Relaxed crystal structures

Sr2CuWO6 (I4/m), relaxed in r2SCAN:
{"group": "I4/m", "cell": {"a": 5.391, "c": 8.543}, "sites": [["Sr", "4d", 0, 0.5, 0.25], ["Cu", "2a", 0, 0, 0], ["W", "2b", 0, 0, 0.5], ["O", "4e", 0, 0, 0.2753], ["O", "8h", 0.2062, 0.3, 0]]}

LiCu2O2 (C2/m), relaxed in r2SCAN:
{"group": "C2/m", "cell": {"a": 12.761, "b": 2.837, "c": 5.651, "beta": 103.22}, "sites": [["Cu", "4i", 0.1508, 0, 0.0714], ["Cu", "4i", 0.5066, 0, 0.2647], ["Li", "4i", 0.1788, 0, 0.5938], ["O", "4i", 0.3577, 0, 0.1731], ["O", "4i", 0.3436, 0, 0.683]]}

LiAgCuO2 (C2/m), relaxed in r2SCAN:
{"group": "C2/m", "cell": {"a": 13.909, "b": 2.844, "c": 5.681, "beta": 102.75}, "sites": [["Cu", "4i", 0.1607, 0, 0.0744], ["Ag", "4i", 0.5071, 0, 0.2579], ["Li", "4i", 0.1843, 0, 0.5947], ["O", "4i", 0.3498, 0, 0.1682], ["O", "4i", 0.3345, 0, 0.6839]]}

LiAgCuO2 (C2/m), relaxed in r2SCAN:
{"group": "C2/m", "cell": {"a": 13.812, "b": 2.848, "c": 5.696, "beta": 102.21}, "sites": [["Cu", "4i", 0.1615, 0, 0.8265], ["Li", "4i", 0.1841, 0, 0.3353], ["O", "4i", 0.3436, 0, 0.9379], ["O", "4i", 0.3387, 0, 0.4121], ["Ag", "2b", 0, 0.5, 0], ["Ag", "2d", 0, 0.5, 0.5]]}

Li6Cu2ZnO6 (C2/m), relaxed in r2SCAN:
{"group": "C2/m", "cell": {"a": 10.047, "b": 2.882, "c": 10.912, "beta": 111.2}, "sites": [["Zn", "2a", 0, 0, 0], ["Cu", "4i", 0.0041, 0, 0.3335], ["O", "4i", 0.6478, 0, 0.0513], ["O", "4i", 0.646, 0, 0.38], ["O", "4i", 0.6373, 0, 0.7126], ["Li", "4i", 0.2868, 0, 0.0948], ["Li", "4i", 0.2904, 0, 0.4302], ["Li", "4i", 0.2807, 0, 0.761]]}
